Relaxed structures: I-42d CuPN2(110) on R3m MoS2(0001)

3 cells of CuPN2(110) on 8 of MoS2(0001), with [1-10] along [1-210]; the film is strained by +1.0% and −4.3% in the plane and +2.2% along its normal. The learned potential PET-MAD placed the film on the substrate, for up to three pairs of terminations. DFT then relaxed up to 6 Å on each side of the interface, with the rest of the substrate held and the rest of the film rigid, and the same atoms of each slab alone.

The interface (36 Cu, 32 Mo, 72 N, 36 P and 64 S atoms), relaxed in r2SCAN+rVV10:
240
Lattice="-6.3551 0 0 3.1776 -11.0074 0 0 0 56" pbc="T T F"
S -1.591 -10.081 6.529
S 1.587 -10.081 6.529
S -3.18 -7.329 6.529
S -0.002 -7.329 6.529
S -4.768 -4.577 6.529
S -1.591 -4.577 6.529
S -3.18 -1.825 6.529
S -0.002 -1.825 6.529
Mo -0.003 -10.999 8.083
Mo 3.175 -10.999 8.083
Mo -1.591 -8.247 8.083
Mo 1.586 -8.247 8.083
Mo -3.18 -5.495 8.083
Mo -0.003 -5.495 8.083
Mo -4.769 -2.743 8.083
Mo -1.591 -2.743 8.083
S -1.591 -10.08 9.637
S 1.587 -10.08 9.637
S -3.179 -7.328 9.637
S -0.002 -7.328 9.637
S -4.768 -4.576 9.637
S -1.591 -4.576 9.637
S -3.18 -1.824 9.637
S -0.002 -1.824 9.637
S -1.589 -8.255 12.672
S 1.589 -8.255 12.672
S -3.178 -5.504 12.672
S 0 -5.504 12.672
S -4.766 -2.752 12.672
S -1.589 -2.752 12.672
S -3.178 0 12.672
S 0 0 12.672
Mo -3.178 -9.173 14.226
Mo 0 -9.173 14.226
Mo -1.589 -6.421 14.226
Mo 1.589 -6.421 14.226
Mo -3.178 -3.669 14.226
Mo 0 -3.669 14.226
Mo -4.766 -0.917 14.226
Mo -1.589 -0.917 14.226
S -1.589 -8.255 15.781
S 1.589 -8.255 15.781
S -3.178 -5.504 15.781
S 0 -5.504 15.781
S -4.766 -2.752 15.781
S -1.589 -2.752 15.781
S -3.178 0 15.781
S 0 0 15.781
S -3.178 -9.173 18.875
S 0 -9.173 18.875
S -1.589 -6.421 18.875
S 1.589 -6.421 18.875
S -3.178 -3.669 18.875
S 0 -3.669 18.875
S -4.766 -0.917 18.875
S -1.589 -0.917 18.875
Mo -1.589 -10.09 20.429
Mo 1.589 -10.09 20.429
Mo -3.178 -7.338 20.429
Mo 0 -7.338 20.429
Mo -4.766 -4.586 20.429
Mo -1.589 -4.586 20.429
Mo -3.178 -1.835 20.429
Mo 0 -1.835 20.429
S -3.178 -9.173 21.984
S 0 -9.173 21.984
S -1.589 -6.421 21.984
S 1.589 -6.421 21.984
S -3.178 -3.669 21.984
S 0 -3.669 21.984
S -4.766 -0.917 21.984
S -1.589 -0.917 21.984
S -1.588 -10.193 25.08
S 1.581 -10.2 25.075
S -3.18 -7.441 25.082
S -0.007 -7.445 25.07
S -4.766 -4.68 25.074
S -1.593 -4.691 25.061
S -3.192 -1.931 25.086
S 0 -1.937 25.068
Mo -1.586 -8.365 26.631
Mo 1.577 -8.366 26.62
Mo -3.181 -5.597 26.631
Mo -0.002 -5.605 26.617
Mo -4.777 -2.854 26.64
Mo -1.593 -2.858 26.612
Mo -3.182 -0.103 26.642
Mo -0.003 -0.106 26.629
S -1.595 -10.194 28.199
S 1.591 -10.204 28.184
S -3.185 -7.438 28.175
S -0.002 -7.425 28.189
S -4.775 -4.691 28.192
S -1.578 -4.683 28.173
S -3.175 -1.943 28.217
S -0.027 -1.948 28.167
Cu 2.068 -7.666 30.08
Cu -3.432 -1.667 30.449
N -5.293 -1.341 30.805
N 1.029 -8.87 31.042
N -2.362 -5.084 31.109
Cu -0.54 -5.398 31.17
P -3.652 -5.962 31.387
N 1.319 -5.066 31.681
P -0.084 -1.835 31.732
N -1.716 -1.401 31.672
P -0.218 -9.28 31.84
N -1.759 -8.77 31.757
Cu -2.307 -3.399 31.914
Cu -2.486 -10.811 32.067
N -0.26 -10.65 32.735
N -0.142 -3.134 32.724
N -3.469 -6.913 32.814
Cu 1.038 -7.826 32.918
P -2.109 -7.796 33.039
P 1.16 -4.124 32.996
P -2.074 -0.479 33.025
N 2.402 -10.54 33.321
N -0.774 -6.878 33.319
N -3.867 -3.245 33.296
N -2.343 -8.732 34.391
N 0.821 -5.023 34.353
N -2.321 -1.41 34.357
Cu -0.495 -9.654 34.638
P 2.684 -9.653 34.647
Cu -3.667 -5.915 34.608
P -0.518 -5.944 34.618
P -3.666 -2.319 34.614
Cu -0.46 -2.282 34.632
N 1.352 -8.725 34.905
N -1.832 -5.047 34.911
N -4.983 -1.4 34.904
N 2.955 -10.562 35.988
N -0.22 -6.865 35.971
N -3.396 -3.205 35.985
Cu -2.068 -7.807 36.227
P 1.092 -7.802 36.233
P -2.08 -4.147 36.224
Cu 1.103 -4.15 36.203
P -5.248 -0.495 36.216
Cu -2.08 -0.476 36.216
N -0.748 -10.574 36.523
N -3.925 -6.905 36.523
N -0.748 -3.236 36.523
N 0.838 -8.735 37.563
N -2.34 -5.066 37.563
N -5.517 -1.397 37.563
P -0.495 -9.643 37.845
P -3.672 -5.974 37.845
P -0.495 -2.305 37.845
Cu 2.683 -9.645 37.855
Cu -0.494 -5.976 37.855
Cu -3.672 -2.307 37.855
N -1.82 -8.718 38.117
N 1.358 -5.049 38.117
N -1.82 -1.38 38.117
N -0.226 -10.549 39.182
N -3.404 -6.88 39.182
N -0.226 -3.211 39.182
Cu 1.103 -7.811 39.446
Cu -2.074 -4.142 39.446
Cu -5.252 -0.473 39.446
P -2.082 -7.809 39.453
P 1.095 -4.14 39.453
P -2.082 -0.47 39.453
N 2.43 -10.574 39.737
N -0.748 -6.905 39.737
N -3.925 -3.236 39.737
N -2.34 -8.735 40.778
N 0.838 -5.066 40.778
N -2.34 -1.397 40.778
Cu -0.494 -9.645 41.07
P 2.683 -9.643 41.06
Cu -3.672 -5.976 41.07
P -0.495 -5.974 41.06
P -3.672 -2.305 41.06
Cu -0.494 -2.307 41.07
N 1.358 -8.718 41.332
N -1.82 -5.049 41.332
N -4.997 -1.38 41.332
N 2.951 -10.549 42.397
N -0.226 -6.88 42.397
N -3.404 -3.211 42.397
Cu -2.074 -7.811 42.66
P 1.095 -7.809 42.667
P -2.082 -4.14 42.667
Cu 1.103 -4.142 42.66
P -5.26 -0.47 42.667
Cu -2.074 -0.473 42.66
N -0.748 -10.574 42.952
N -3.925 -6.905 42.952
N -0.748 -3.236 42.952
N 0.838 -8.735 43.992
N -2.34 -5.066 43.992
N -5.517 -1.397 43.992
P -0.495 -9.643 44.274
Cu 2.683 -9.645 44.284
P -3.672 -5.974 44.274
Cu -0.494 -5.976 44.284
Cu -3.672 -2.307 44.284
P -0.495 -2.305 44.274
N -1.82 -8.715 44.515
N 1.358 -5.046 44.515
N -1.82 -1.377 44.515
N -0.23 -10.542 45.612
N -3.407 -6.873 45.612
N -0.23 -3.204 45.612
P -2.09 -7.805 45.856
Cu 1.111 -7.799 45.853
Cu -2.066 -4.13 45.853
P 1.088 -4.136 45.856
Cu -5.244 -0.461 45.853
P -2.09 -0.466 45.856
N 2.43 -10.572 46.122
N -0.747 -6.902 46.122
N -3.925 -3.233 46.122
N -2.337 -8.721 47.178
N 0.841 -5.052 47.178
N -2.337 -1.383 47.178
P 2.696 -9.647 47.459
P -0.482 -5.978 47.459
P -3.659 -2.309 47.459
N 1.316 -8.776 47.727
N -1.861 -5.107 47.727
N -5.039 -1.438 47.727
Cu -0.598 -9.554 47.843
Cu -3.775 -5.885 47.843
Cu -0.598 -2.216 47.843
N 3.011 -10.554 48.798
P 1.361 -7.486 48.755
N -0.167 -6.884 48.798
P -1.817 -3.817 48.755
N -3.345 -3.215 48.798
P -4.994 -0.148 48.755
Cu -1.983 -7.395 49.314
Cu -5.161 -3.726 49.314
Cu -1.983 -0.057 49.314
N -0.624 -10.72 49.624
N -3.802 -7.05 49.624
N -0.624 -3.381 49.624

The strained slab of I-42d CuPN2(110) alone (36 Cu, 72 N and 36 P atoms), relaxed in r2SCAN+rVV10:
144
Lattice="-6.3551 0 0 3.1776 -11.0074 0 0 0 32" pbc="T T F"
N 1.017 -9.046 6.597
N -2.16 -5.376 6.597
N -5.337 -1.706 6.598
Cu -3.513 -9.358 6.842
Cu -0.335 -5.689 6.841
Cu -3.512 -2.018 6.842
N -1.714 -8.875 7.42
N 1.464 -5.205 7.42
N -1.713 -1.535 7.42
P -0.186 -9.474 7.478
P -3.363 -5.805 7.477
P -0.185 -2.135 7.478
Cu 1.045 -7.906 8.406
Cu -2.132 -4.236 8.405
Cu -5.308 -0.57 8.411
N -0.231 -10.778 8.492
N -3.409 -7.109 8.491
N -0.231 -3.44 8.491
P -2.033 -7.984 8.773
P 1.145 -4.315 8.774
P -2.032 -0.645 8.774
N 2.461 -10.733 9.071
N -0.717 -7.065 9.07
N -3.894 -3.396 9.07
N -2.307 -8.909 10.103
N 0.871 -5.24 10.103
N -2.306 -1.571 10.103
Cu -0.442 -9.786 10.419
P 2.71 -9.811 10.387
Cu -3.62 -6.117 10.419
P -0.467 -6.142 10.387
P -3.645 -2.474 10.387
Cu -0.442 -2.448 10.419
N 1.394 -8.873 10.635
N -1.783 -5.204 10.634
N -4.961 -1.535 10.634
N 2.987 -10.713 11.73
N -0.19 -7.044 11.73
N -3.368 -3.375 11.73
Cu -2.04 -7.977 11.977
P 1.131 -7.979 11.978
P -2.046 -4.309 11.978
Cu 1.138 -4.308 11.976
P -5.224 -0.64 11.978
Cu -2.04 -0.639 11.976
N -0.714 -10.738 12.269
N -3.892 -7.069 12.269
N -0.714 -3.4 12.269
N 0.871 -8.9 13.309
N -2.307 -5.23 13.309
N -5.484 -1.561 13.309
P -0.462 -9.807 13.591
Cu 2.716 -9.81 13.601
P -3.639 -6.138 13.591
Cu -0.461 -6.14 13.601
Cu -3.639 -2.471 13.601
P -0.462 -2.469 13.591
N -1.787 -8.882 13.863
N 1.391 -5.213 13.863
N -1.787 -1.544 13.863
N -0.193 -10.713 14.928
N -3.371 -7.044 14.928
N -0.193 -3.375 14.928
P -2.049 -7.973 15.199
Cu 1.136 -7.975 15.191
Cu -2.041 -4.306 15.191
P 1.129 -4.304 15.199
Cu -5.219 -0.637 15.191
P -2.049 -0.635 15.199
N 2.463 -10.738 15.483
N -0.714 -7.069 15.483
N -3.892 -3.4 15.483
N -2.307 -8.9 16.524
N 0.871 -5.23 16.524
N -2.307 -1.561 16.524
Cu -0.461 -9.81 16.816
P 2.716 -9.807 16.806
Cu -3.639 -6.14 16.816
P -0.462 -6.138 16.806
P -3.639 -2.469 16.806
Cu -0.461 -2.471 16.816
N 1.391 -8.882 17.078
N -1.787 -5.213 17.078
N -4.964 -1.544 17.078
N 2.985 -10.713 18.142
N -0.193 -7.044 18.142
N -3.371 -3.375 18.142
Cu -2.041 -7.975 18.406
P 1.129 -7.973 18.413
P -2.049 -4.304 18.413
Cu 1.136 -4.306 18.406
P -5.227 -0.635 18.413
Cu -2.041 -0.637 18.406
N -0.714 -10.738 18.698
N -3.892 -7.069 18.698
N -0.714 -3.4 18.698
N 0.871 -8.9 19.738
N -2.307 -5.23 19.738
N -5.484 -1.561 19.738
P -0.462 -9.807 20.02
Cu 2.716 -9.81 20.03
P -3.639 -6.138 20.02
Cu -0.461 -6.14 20.03
Cu -3.639 -2.471 20.03
P -0.462 -2.469 20.02
N -1.787 -8.88 20.261
N 1.391 -5.21 20.261
N -1.787 -1.541 20.261
N -0.196 -10.706 21.358
N -3.374 -7.037 21.358
N -0.196 -3.368 21.358
P -2.057 -7.969 21.602
Cu 1.145 -7.963 21.599
Cu -2.033 -4.294 21.599
P 1.121 -4.3 21.602
Cu -5.211 -0.625 21.599
P -2.057 -0.631 21.602
N 2.463 -10.736 21.868
N -0.714 -7.067 21.868
N -3.892 -3.398 21.868
N -2.304 -8.885 22.924
N 0.874 -5.216 22.924
N -2.304 -1.547 22.924
P 2.729 -9.812 23.205
P -0.449 -6.142 23.205
P -3.626 -2.473 23.205
N 1.349 -8.94 23.473
N -1.828 -5.271 23.473
N -5.006 -1.602 23.473
Cu -0.565 -9.718 23.589
Cu -3.742 -6.049 23.589
Cu -0.565 -2.38 23.589
N 3.044 -10.718 24.544
P 1.394 -7.65 24.5
N -0.134 -7.049 24.544
P -1.783 -3.981 24.5
N -3.311 -3.38 24.544
P -4.961 -0.312 24.5
Cu -1.95 -7.559 25.06
Cu -5.128 -3.89 25.06
Cu -1.95 -0.221 25.06
N -0.591 -10.884 25.37
N -3.769 -7.215 25.37
N -0.591 -3.545 25.37
